Relaxed surfaces of Ag3ZnO4 (R-3m)

Miller indices refer to the conventional cell with roughly a = 6.3 Å, c = 25.4 Å. A slab's termination, or an adsorbate's site, needn't be the most stable one. Unless it was free, the lattice is the bulk crystal's, which may come from another functional.

A (0001) slab (12 Ag, 16 O and 4 Zn atoms), relaxed in r2SCAN+rVV10 with the first 15 atoms held:
32
Lattice="6.1805 0 0 -3.0903 5.3525 0 0 0 29.5967" pbc="T T F"
O 0 0 11.85
Ag 0 1.784 12.847
Ag -1.545 4.46 12.847
Ag 1.545 4.46 12.847
O 0 3.568 13.844
Zn 0 3.568 15.752
O 3.09 0.138 16.106
O 1.665 2.607 16.106
O 4.516 2.607 16.106
Ag 1.545 0.892 17.124
Ag 4.635 0.892 17.124
Ag 3.09 3.568 17.124
O 0 1.646 18.141
O -1.665 4.529 18.141
O 1.665 4.529 18.141
Zn 0 0 7.337
O 0 1.903 7.289
O -1.442 4.401 7.289
O 1.442 4.401 7.289
Ag -1.541 2.679 8.341
Ag 1.541 2.679 8.341
Ag 0 5.348 8.341
O 1.626 0.939 9.363
O 4.555 0.939 9.363
O 3.09 3.475 9.363
Zn 0 0 9.961
Zn 0 3.568 18.495
O 0 3.568 20.408
Ag 3.09 0.044 21.322
Ag 1.583 2.654 21.322
Ag 4.597 2.654 21.322
O 3.09 1.784 22.332

A (0001) slab (24 Ag, 32 O and 8 Zn atoms), relaxed in r2SCAN+rVV10:
64
Lattice="6.1805 0 0 0 10.705 0 0 0 31.5046" pbc="T T F"
O 4.255 2.339 8.241
Ag 5.025 4.223 8.398
O 5.4 6.246 8.416
Ag 6.163 1.541 8.682
Ag 3.284 6.242 8.977
Zn 3.275 1.953 9.833
Zn 6.105 7.123 9.907
O 1.553 0.987 10.193
O 6.097 9.023 10.399
O 4.821 0.84 10.54
O 1.682 6.323 10.548
O 3.217 3.819 10.601
O 4.608 6.349 11.102
Ag 1.491 9.897 11.327
Ag 0.144 1.826 11.516
Ag 4.599 9.843 11.542
Ag 1.632 4.538 11.59
Ag 4.75 4.488 11.783
Ag 2.996 7.297 11.817
O 3.006 10.651 12.421
O 4.924 2.687 12.645
O 1.56 2.796 12.559
O 1.452 8.317 12.569
Zn 3.206 1.817 12.819
O 0.148 5.242 12.757
O 4.404 8.294 12.818
Zn 6.038 7.197 12.863
O 3.183 1.749 14.746
O 6.141 7.172 14.808
Ag 1.64 0.877 15.744
Ag 3.119 3.537 15.721
Ag 1.51 6.223 15.724
Ag 4.731 0.908 15.76
Ag 4.6 6.266 15.781
Ag 0.029 8.952 15.784
O 3.051 5.317 16.696
O 0.092 0.035 16.759
Zn 2.948 5.293 18.641
O 1.314 4.195 18.687
O 3.238 7.247 18.748
Zn 0.116 10.672 18.686
O 4.542 4.172 18.936
O 4.65 9.693 18.946
O 1.834 9.802 18.859
O 6.096 1.838 19.084
Ag 6.087 5.192 19.688
Ag 1.659 8.001 19.721
Ag 4.722 7.951 19.915
Ag 1.509 2.646 19.963
Ag 3.235 10.664 19.989
Ag 4.581 2.592 20.177
O 1.518 6.14 20.403
O 0.127 8.671 20.903
O 1.731 0.944 20.964
O 4.772 6.166 20.957
O 3.006 3.466 21.106
O 4.644 0.797 21.312
Zn 3.015 5.366 21.598
Zn 0.184 10.537 21.671
Ag 0.194 6.247 22.528
Ag 3.073 0.243 22.822
O 2.31 6.243 23.089
Ag 1.934 8.266 23.107
O 1.165 10.15 23.264

A (0001) slab (36 Ag, 48 O and 12 Zn atoms), relaxed in r2SCAN+rVV10 with the first 42 atoms held:
96
Lattice="6.1805 0 0 0 10.705 0 0 0 40.057" pbc="T T F"
O 3.09 1.784 14.755
O 0 7.137 14.755
Ag 1.545 0.892 15.752
Ag 4.635 0.892 15.752
Ag 3.09 3.568 15.752
Ag 1.545 6.245 15.752
Ag 4.635 6.245 15.752
Ag 0 8.921 15.752
O 0 0 16.749
O 3.09 5.353 16.749
Zn 0 0 18.657
Zn 3.09 5.353 18.657
O 0 1.922 19.011
O 1.426 4.391 19.011
O 4.755 4.391 19.011
O 3.09 7.275 19.011
O 1.665 9.744 19.011
O 4.516 9.744 19.011
Ag 3.09 0 20.028
Ag 1.545 2.676 20.028
Ag 4.635 2.676 20.028
Ag 0 5.353 20.028
Ag 1.545 8.029 20.028
Ag 4.635 8.029 20.028
O 1.665 0.961 21.046
O 4.516 0.961 21.046
O 3.09 3.43 21.046
O 1.426 6.314 21.046
O 4.755 6.314 21.046
O 0 8.783 21.046
Zn 0 0 21.4
Zn 3.09 5.353 21.4
O 0 0 23.308
O 3.09 5.353 23.308
Ag 0 1.784 24.305
Ag 1.545 4.46 24.305
Ag 4.635 4.46 24.305
Ag 3.09 7.137 24.305
Ag 1.545 9.813 24.305
Ag 4.635 9.813 24.305
O 0 3.568 25.302
O 3.09 8.921 25.302
O 4.244 2.334 8.211
Ag 5.005 4.223 8.36
O 5.38 6.248 8.373
Ag 6.15 1.545 8.658
Ag 3.27 6.249 8.934
Zn 3.259 1.944 9.804
Zn 6.093 7.119 9.868
O 1.535 0.986 10.162
O 6.084 9.02 10.366
O 4.806 0.832 10.507
O 1.671 6.317 10.503
O 3.202 3.81 10.562
O 4.599 6.336 11.061
Ag 1.48 9.895 11.296
Ag 0.122 1.819 11.49
Ag 1.617 4.53 11.545
Ag 4.586 9.838 11.514
Ag 4.732 4.474 11.747
Ag 2.988 7.288 11.776
O 2.995 10.649 12.398
O 1.539 2.796 12.524
O 1.445 8.309 12.529
O 4.896 2.676 12.624
O 0.133 5.228 12.711
Zn 3.177 1.811 12.825
Zn 6.033 7.185 12.817
O 4.397 8.281 12.784
Zn 6.033 3.52 27.24
Zn 3.177 8.894 27.232
O 4.397 2.424 27.273
O 0.133 5.477 27.346
O 4.896 8.029 27.433
O 1.445 2.396 27.528
O 1.539 7.909 27.533
O 2.995 0.056 27.659
Ag 2.988 3.417 28.281
Ag 4.732 6.231 28.31
Ag 4.586 0.867 28.543
Ag 1.617 6.175 28.512
Ag 0.122 8.886 28.567
Ag 1.48 0.81 28.761
O 4.599 4.369 28.995
O 3.202 6.895 29.495
O 1.671 4.388 29.554
O 4.806 9.873 29.55
O 6.084 1.685 29.69
O 1.535 9.719 29.895
Zn 6.093 3.586 30.189
Zn 3.259 8.761 30.253
Ag 3.27 4.456 31.123
Ag 6.15 9.16 31.399
O 5.38 4.457 31.684
Ag 5.005 6.482 31.697
O 4.244 8.371 31.846
